Relaxed structures from a DFT study of CH3C(CH3)N adsorbed on Si-terminated TaSi2(10-12)

They can include metastable forms and reference structures, such as a clean host or a free molecule. Learned potentials proposed many of the starting structures, and made any amorphous part.

A slab (C3H6NSi60Ta27), relaxed in rev-vdW-DF2 with the first 45 atoms held:
97
Lattice="14.3049 0 0 -4.6427 10.6756 0 0 0 25" pbc="T T F"
Si 10.787 1.638 6
Si 6.519 2.264 6.038
Si -0.298 5.197 6
Si 9.74 5.822 6.038
Si 2.923 8.755 6
Si -1.344 9.381 6.038
Si 13.721 0.529 6.488
Si 2.636 4.087 6.488
Si 5.857 7.646 6.488
Ta 8.317 0.564 6.88
Si 4.068 1.101 6.86
Ta 11.538 4.123 6.88
Si 7.289 4.66 6.86
Ta 0.454 7.681 6.88
Si 10.509 8.218 6.86
Ta 0.257 3.004 7.31
Ta 3.478 6.563 7.31
Ta 6.698 10.121 7.31
Ta 1.67 0.107 7.74
Ta 4.891 3.665 7.74
Ta 8.112 7.224 7.74
Si 9.069 3.049 7.759
Si -2.015 6.607 7.759
Si 1.205 10.166 7.759
Si 12.182 1.921 8.132
Si 1.098 5.48 8.132
Si 4.319 9.038 8.132
Si 6.761 2.045 8.581
Si 2.493 2.671 8.62
Si 9.981 5.604 8.581
Si 5.714 6.229 8.62
Si -1.103 9.162 8.581
Si 8.935 9.788 8.62
Si 9.695 0.936 9.069
Si -1.389 4.494 9.069
Si 1.831 8.053 9.069
Si 0.042 1.508 9.442
Si 3.263 5.067 9.442
Si 6.483 8.625 9.442
Ta 4.291 0.971 9.461
Ta 7.512 4.53 9.461
Ta 10.733 8.088 9.461
Ta 10.536 3.411 9.891
Ta -0.548 6.97 9.891
Ta 2.672 10.528 9.891
Ta 11.953 0.51 10.328
Si 5.052 3.44 10.314
Ta 0.863 4.068 10.282
Si 8.259 6.997 10.308
Ta 4.085 7.631 10.295
Si -2.809 10.555 10.347
Si 8.184 2.323 10.7
Si 11.402 5.877 10.683
Si 0.323 9.435 10.687
Si 2.712 2.478 11.243
Si 12.785 3.064 11.17
Si 1.686 6.637 11.159
Si 9.184 9.562 11.167
Si 4.919 10.2 11.172
Si 5.92 6.013 11.252
Si 5.662 1.325 11.706
Si 8.868 4.903 11.714
Si -2.212 8.457 11.704
Ta 3.504 4.98 12.021
Ta 6.714 8.508 12.025
Ta 0.325 1.384 12.076
Si 10.399 1.927 12.182
Si -0.699 5.493 12.191
Si 2.545 9.037 12.207
Ta 6.557 3.787 12.388
Ta 9.771 7.311 12.369
Ta 3.297 0.26 12.487
Ta 11.141 4.456 12.817
Ta 0.045 8.042 12.836
Ta 7.915 0.911 12.852
Si 1.058 3.882 12.892
Si 4.344 7.407 12.933
Si 12.289 0.208 13.011
Si 4.256 2.715 13.158
Si 7.36 6.213 13.239
Si 9.812 9.634 13.492
Si 12.724 2.601 13.592
Si 8.883 3.302 13.617
Si 1.727 6.249 13.571
Si -2.21 6.833 13.611
Si 4.955 9.802 13.574
Si 1.025 10.417 13.632
N 1.39 0.289 13.656
C 2.28 0.552 14.7
H 2.006 2.729 14.815
H -1.979 9.117 15.135
C 2.17 1.855 15.458
C -2.088 10.082 15.648
H 1.301 1.79 16.145
H 3.068 2.028 16.067
H -1.174 10.262 16.23
H -2.932 10 16.364

A slab (C3H6NSi60Ta27), relaxed in rev-vdW-DF2 with the first 45 atoms held:
97
Lattice="14.3049 0 0 -4.6427 10.6756 0 0 0 25" pbc="T T F"
Si 10.787 1.638 6
Si 6.519 2.264 6.038
Si -0.298 5.197 6
Si 9.74 5.822 6.038
Si 2.923 8.755 6
Si -1.344 9.381 6.038
Si 13.721 0.529 6.488
Si 2.636 4.087 6.488
Si 5.857 7.646 6.488
Ta 8.317 0.564 6.88
Si 4.068 1.101 6.86
Ta 11.538 4.123 6.88
Si 7.289 4.66 6.86
Ta 0.454 7.681 6.88
Si 10.509 8.218 6.86
Ta 0.257 3.004 7.31
Ta 3.478 6.563 7.31
Ta 6.698 10.121 7.31
Ta 1.67 0.107 7.74
Ta 4.891 3.665 7.74
Ta 8.112 7.224 7.74
Si 9.069 3.049 7.759
Si -2.015 6.607 7.759
Si 1.205 10.166 7.759
Si 12.182 1.921 8.132
Si 1.098 5.48 8.132
Si 4.319 9.038 8.132
Si 6.761 2.045 8.581
Si 2.493 2.671 8.62
Si 9.981 5.604 8.581
Si 5.714 6.229 8.62
Si -1.103 9.162 8.581
Si 8.935 9.788 8.62
Si 9.695 0.936 9.069
Si -1.389 4.494 9.069
Si 1.831 8.053 9.069
Si 0.042 1.508 9.442
Si 3.263 5.067 9.442
Si 6.483 8.625 9.442
Ta 4.291 0.971 9.461
Ta 7.512 4.53 9.461
Ta 10.733 8.088 9.461
Ta 10.536 3.411 9.891
Ta -0.548 6.97 9.891
Ta 2.672 10.528 9.891
Ta 11.947 0.512 10.304
Si 5.047 3.444 10.307
Ta 0.865 4.073 10.305
Si 8.26 6.997 10.306
Ta 4.082 7.63 10.3
Si -2.819 10.563 10.307
Si 8.177 2.326 10.697
Si 11.4 5.872 10.696
Si 0.304 9.449 10.699
Si 12.78 3.075 11.181
Si 1.691 6.633 11.161
Si 9.152 9.585 11.237
Si 4.914 10.193 11.17
Si 2.703 2.465 11.26
Si 5.923 6.018 11.257
Si 5.648 1.367 11.701
Si 8.861 4.919 11.716
Si -2.204 8.476 11.716
Ta 0.292 1.409 12.022
Ta 3.511 4.964 12.018
Ta 6.734 8.523 12.021
Si 10.396 1.907 12.206
Si -0.695 5.489 12.201
Si 2.523 9.037 12.191
Ta 3.314 0.239 12.378
Ta 6.537 3.79 12.384
Ta 9.733 7.366 12.385
Ta 7.905 0.899 12.831
Ta 11.12 4.428 12.821
Si 4.348 7.38 12.936
Ta 0.059 8.028 12.895
Si 12.226 0.234 12.952
Si 1.122 3.82 12.951
Si 4.159 2.663 13.236
Si 7.371 6.224 13.241
Si -3.753 9.807 13.244
Si 12.714 2.581 13.58
Si 8.855 3.298 13.613
Si 1.737 6.205 13.554
Si -2.362 6.768 13.576
Si 4.894 9.751 13.574
Si 0.992 10.468 13.607
N -1.2 7.609 14.648
C -1.191 7.776 15.932
H 0.911 8.172 16.115
H 11.15 6.913 16.222
H -0.139 9.553 16.457
C -0.038 8.461 16.592
C -2.32 7.324 16.803
H -2.683 8.168 17.413
H -1.961 6.558 17.511
H -0.002 8.252 17.669

A slab (C3H6NSi60Ta27), relaxed in rev-vdW-DF2 with the first 45 atoms held:
97
Lattice="14.3049 0 0 -4.6427 10.6756 0 0 0 25" pbc="T T F"
Si 10.787 1.638 6
Si 6.519 2.264 6.038
Si -0.298 5.197 6
Si 9.74 5.822 6.038
Si 2.923 8.755 6
Si -1.344 9.381 6.038
Si 13.721 0.529 6.488
Si 2.636 4.087 6.488
Si 5.857 7.646 6.488
Ta 8.317 0.564 6.88
Si 4.068 1.101 6.86
Ta 11.538 4.123 6.88
Si 7.289 4.66 6.86
Ta 0.454 7.681 6.88
Si 10.509 8.218 6.86
Ta 0.257 3.004 7.31
Ta 3.478 6.563 7.31
Ta 6.698 10.121 7.31
Ta 1.67 0.107 7.74
Ta 4.891 3.665 7.74
Ta 8.112 7.224 7.74
Si 9.069 3.049 7.759
Si -2.015 6.607 7.759
Si 1.205 10.166 7.759
Si 12.182 1.921 8.132
Si 1.098 5.48 8.132
Si 4.319 9.038 8.132
Si 6.761 2.045 8.581
Si 2.493 2.671 8.62
Si 9.981 5.604 8.581
Si 5.714 6.229 8.62
Si -1.103 9.162 8.581
Si 8.935 9.788 8.62
Si 9.695 0.936 9.069
Si -1.389 4.494 9.069
Si 1.831 8.053 9.069
Si 0.042 1.508 9.442
Si 3.263 5.067 9.442
Si 6.483 8.625 9.442
Ta 4.291 0.971 9.461
Ta 7.512 4.53 9.461
Ta 10.733 8.088 9.461
Ta 10.536 3.411 9.891
Ta -0.548 6.97 9.891
Ta 2.672 10.528 9.891
Ta 11.952 0.506 10.299
Si 5.034 3.434 10.302
Ta 0.861 4.07 10.296
Si 8.284 7.014 10.331
Ta 4.084 7.628 10.333
Si -2.816 10.558 10.312
Si 8.183 2.319 10.685
Si 11.413 5.87 10.682
Si 0.319 9.442 10.699
Si 12.767 3.072 11.158
Si 5.955 6.002 11.156
Si 1.698 6.635 11.174
Si 9.182 9.597 11.221
Si 4.924 10.178 11.152
Si 2.697 2.456 11.252
Si 5.635 1.345 11.722
Si 8.876 4.882 11.691
Si -2.202 8.465 11.704
Ta 0.282 1.417 12.028
Ta 3.508 4.953 12.034
Ta 6.789 8.486 12.086
Si 10.39 1.933 12.212
Si -0.682 5.489 12.211
Si 2.514 9.059 12.176
Ta 3.316 0.228 12.389
Ta 6.518 3.756 12.364
Ta 9.719 7.384 12.454
Ta 7.915 0.896 12.808
Ta 11.12 4.482 12.836
Ta 0.05 8.029 12.844
Si 12.162 0.327 12.929
Si 1.121 3.854 12.932
Si 4.399 7.359 13.014
Si 4.131 2.641 13.242
Si -3.649 9.814 13.227
Si 12.825 2.725 13.572
Si 8.834 3.288 13.599
Si 6.376 6.022 13.608
Si 1.748 6.268 13.581
Si -2.229 6.885 13.614
N 7.99 7.552 13.585
Si 4.86 9.743 13.559
Si 1.004 10.425 13.624
C 7.552 7.048 14.861
H 9.074 5.491 15.038
H 5.997 8.546 15.312
C 8.58 6.261 15.646
C 6.846 8.031 15.781
H 9.365 6.95 16.01
H 7.571 8.805 16.096
H 8.115 5.774 16.515
H 6.479 7.512 16.677

A slab (C3H6NSi60Ta27), relaxed in rev-vdW-DF2 with the first 45 atoms held:
97
Lattice="14.3049 0 0 -4.6427 10.6756 0 0 0 25" pbc="T T F"
Si 10.787 1.638 6
Si 6.519 2.264 6.038
Si -0.298 5.197 6
Si 9.74 5.822 6.038
Si 2.923 8.755 6
Si -1.344 9.381 6.038
Si 13.721 0.529 6.488
Si 2.636 4.087 6.488
Si 5.857 7.646 6.488
Ta 8.317 0.564 6.88
Si 4.068 1.101 6.86
Ta 11.538 4.123 6.88
Si 7.289 4.66 6.86
Ta 0.454 7.681 6.88
Si 10.509 8.218 6.86
Ta 0.257 3.004 7.31
Ta 3.478 6.563 7.31
Ta 6.698 10.121 7.31
Ta 1.67 0.107 7.74
Ta 4.891 3.665 7.74
Ta 8.112 7.224 7.74
Si 9.069 3.049 7.759
Si -2.015 6.607 7.759
Si 1.205 10.166 7.759
Si 12.182 1.921 8.132
Si 1.098 5.48 8.132
Si 4.319 9.038 8.132
Si 6.761 2.045 8.581
Si 2.493 2.671 8.62
Si 9.981 5.604 8.581
Si 5.714 6.229 8.62
Si -1.103 9.162 8.581
Si 8.935 9.788 8.62
Si 9.695 0.936 9.069
Si -1.389 4.494 9.069
Si 1.831 8.053 9.069
Si 0.042 1.508 9.442
Si 3.263 5.067 9.442
Si 6.483 8.625 9.442
Ta 4.291 0.971 9.461
Ta 7.512 4.53 9.461
Ta 10.733 8.088 9.461
Ta 10.536 3.411 9.891
Ta -0.548 6.97 9.891
Ta 2.672 10.528 9.891
Ta 11.945 0.513 10.3
Si 5.044 3.446 10.307
Ta 0.862 4.071 10.304
Si 8.267 7.003 10.307
Ta 4.086 7.632 10.305
Si -2.824 10.555 10.306
Si 8.168 2.332 10.7
Si 11.398 5.885 10.697
Si 0.316 9.43 10.696
Si 2.711 2.468 11.237
Si 12.777 3.076 11.17
Si 1.695 6.634 11.181
Si 4.911 10.192 11.162
Si 5.924 6.024 11.26
Si 9.143 9.576 11.257
Si 5.659 1.359 11.715
Si 8.869 4.926 11.7
Si -2.223 8.478 11.716
Ta 0.292 1.406 12.021
Ta 3.513 4.968 12.022
Ta 6.732 8.523 12.018
Si 10.387 1.92 12.191
Si -0.688 5.466 12.206
Si 2.526 9.048 12.202
Ta 3.291 0.249 12.384
Ta 6.535 3.798 12.378
Ta 9.758 7.348 12.384
Ta 11.126 4.457 12.831
Ta 0.036 7.986 12.821
Si 12.212 0.263 12.937
Ta 7.921 0.912 12.896
Si 1.142 3.793 12.952
Si 4.342 7.379 12.951
Si 4.11 2.69 13.244
Si 7.38 6.222 13.236
Si -3.714 9.783 13.241
Si 12.757 2.634 13.574
Si 8.856 3.353 13.606
Si 1.63 6.139 13.58
Si -2.229 6.857 13.613
Si 4.956 9.765 13.555
Si 0.858 10.327 13.576
N 6.655 0.504 14.647
C 6.637 0.711 15.925
H 8.731 1.146 16.124
H 0.034 10.509 16.204
H 7.65 2.511 16.441
C 7.772 1.422 16.588
C 5.489 0.288 16.786
H 5.095 1.16 17.334
H 1.193 10.245 17.547
H 7.8 1.226 17.668

A slab (C3H6NSi60Ta27), relaxed in rev-vdW-DF2 with the first 45 atoms held:
97
Lattice="14.3049 0 0 -4.6427 10.6756 0 0 0 25" pbc="T T F"
Si 10.787 1.638 6
Si 6.519 2.264 6.038
Si -0.298 5.197 6
Si 9.74 5.822 6.038
Si 2.923 8.755 6
Si -1.344 9.381 6.038
Si 13.721 0.529 6.488
Si 2.636 4.087 6.488
Si 5.857 7.646 6.488
Ta 8.317 0.564 6.88
Si 4.068 1.101 6.86
Ta 11.538 4.123 6.88
Si 7.289 4.66 6.86
Ta 0.454 7.681 6.88
Si 10.509 8.218 6.86
Ta 0.257 3.004 7.31
Ta 3.478 6.563 7.31
Ta 6.698 10.121 7.31
Ta 1.67 0.107 7.74
Ta 4.891 3.665 7.74
Ta 8.112 7.224 7.74
Si 9.069 3.049 7.759
Si -2.015 6.607 7.759
Si 1.205 10.166 7.759
Si 12.182 1.921 8.132
Si 1.098 5.48 8.132
Si 4.319 9.038 8.132
Si 6.761 2.045 8.581
Si 2.493 2.671 8.62
Si 9.981 5.604 8.581
Si 5.714 6.229 8.62
Si -1.103 9.162 8.581
Si 8.935 9.788 8.62
Si 9.695 0.936 9.069
Si -1.389 4.494 9.069
Si 1.831 8.053 9.069
Si 0.042 1.508 9.442
Si 3.263 5.067 9.442
Si 6.483 8.625 9.442
Ta 4.291 0.971 9.461
Ta 7.512 4.53 9.461
Ta 10.733 8.088 9.461
Ta 10.536 3.411 9.891
Ta -0.548 6.97 9.891
Ta 2.672 10.528 9.891
Ta 11.954 0.515 10.302
Si 5.044 3.443 10.308
Ta 0.864 4.074 10.299
Si 8.272 7.006 10.324
Ta 4.086 7.634 10.304
Si -2.804 10.564 10.315
Si 8.179 2.328 10.694
Si 11.402 5.885 10.693
Si 0.318 9.441 10.695
Si 12.768 3.093 11.172
Si 5.924 6.013 11.226
Si 1.699 6.646 11.172
Si 4.91 10.211 11.178
Si 2.706 2.458 11.254
Si 9.138 9.557 11.264
Si 5.652 1.369 11.712
Si 8.868 4.933 11.713
Si -2.232 8.465 11.751
Ta 0.268 1.435 12.01
Ta 3.511 4.966 12.024
Ta 6.711 8.531 12.018
Si 10.393 1.929 12.214
Si -0.657 5.469 12.174
Si 2.546 9.043 12.207
Ta 3.344 0.23 12.392
Ta 6.545 3.795 12.377
Ta 9.764 7.338 12.466
Ta 7.912 0.922 12.839
Ta 11.132 4.473 12.841
Ta 0.052 8.033 12.842
Si 12.181 0.269 12.938
Si 1.14 3.821 12.943
Si 4.362 7.374 12.948
Si 4.143 2.666 13.245
Si 7.299 6.226 13.235
Si -3.652 9.932 13.187
Si 12.758 2.642 13.579
Si 8.864 3.323 13.619
Si 1.681 6.2 13.573
Si -2.133 6.772 13.611
Si 4.861 9.741 13.579
Si 1.013 10.432 13.611
N 9.949 8.66 14.245
C 9.71 8.658 15.52
H 9.534 6.525 15.723
H 0.653 0.044 15.796
H 8.044 7.431 16.025
C 9.139 7.445 16.179
C 9.967 9.856 16.379
H 9.047 10.132 16.921
H -3.583 9.613 17.145
H 9.328 7.444 17.261
